Relaxed structures from a DFT study of gaseous Ti(NH2)2(NMe2); name: diamido(dimethylamido)titanium

They can include metastable forms and fragments. An ion may have rearranged or come apart. Learned potentials proposed many of the starting structures.

The neutral form of Ti(NH2)2(NMe2) (2 C, 10 H, 3 N and 1 Ti atoms, doublet), relaxed in ωB97X-D3(BJ):
16
pbc="F F F"
Ti 0.863 -0.652 0.214
N 0.724 -2.052 1.521
H 1.465 -2.701 1.756
H -0.081 -2.276 2.093
N 2.521 -0.406 -0.724
H 2.726 0.292 -1.428
H 3.352 -0.968 -0.587
C -1.901 0.339 0.515
N -0.622 0.472 -0.152
C -0.583 1.543 -1.125
H -2.717 0.123 -0.202
H -2.174 1.258 1.069
H -1.872 -0.49 1.242
H -0.784 2.528 -0.661
H 0.411 1.596 -1.599
H -1.328 1.393 -1.931

The cation of Ti(NH2)2(NMe2) (2 C, 10 H, 3 N and 1 Ti atoms, charge +1, singlet), relaxed in ωB97X-D3(BJ):
16
pbc="F F F"
Ti 0.824 -0.625 0.204
N 0.699 -1.973 1.458
H 1.465 -2.603 1.686
H -0.109 -2.217 2.022
N 2.427 -0.39 -0.679
H 2.645 0.299 -1.392
H 3.25 -0.962 -0.508
C -1.878 0.305 0.54
N -0.595 0.448 -0.147
C -0.534 1.518 -1.141
H -2.679 0.088 -0.185
H -2.127 1.232 1.082
H -1.839 -0.52 1.268
H -0.729 2.494 -0.666
H 0.461 1.557 -1.61
H -1.282 1.349 -1.932

The anion of Ti(NH2)2(NMe2) (2 C, 10 H, 3 N and 1 Ti atoms, charge -1, singlet), relaxed in ωB97X-D3(BJ):
16
pbc="F F F"
Ti -0.692 -0.929 -0.028
N 0.093 -2.679 0.527
H 0.399 -3.402 -0.114
H -0.048 -3.106 1.436
N -2.575 -0.654 -0.631
H -2.915 -0.873 -1.56
H -3.376 -0.594 -0.011
C 0.075 1.989 -0.344
N 0.493 0.662 0.022
C 1.873 0.627 0.426
H 0.182 2.717 0.496
H -0.984 1.987 -0.648
H 0.668 2.404 -1.194
H 2.077 1.281 1.308
H 2.564 0.969 -0.383
H 2.167 -0.399 0.699
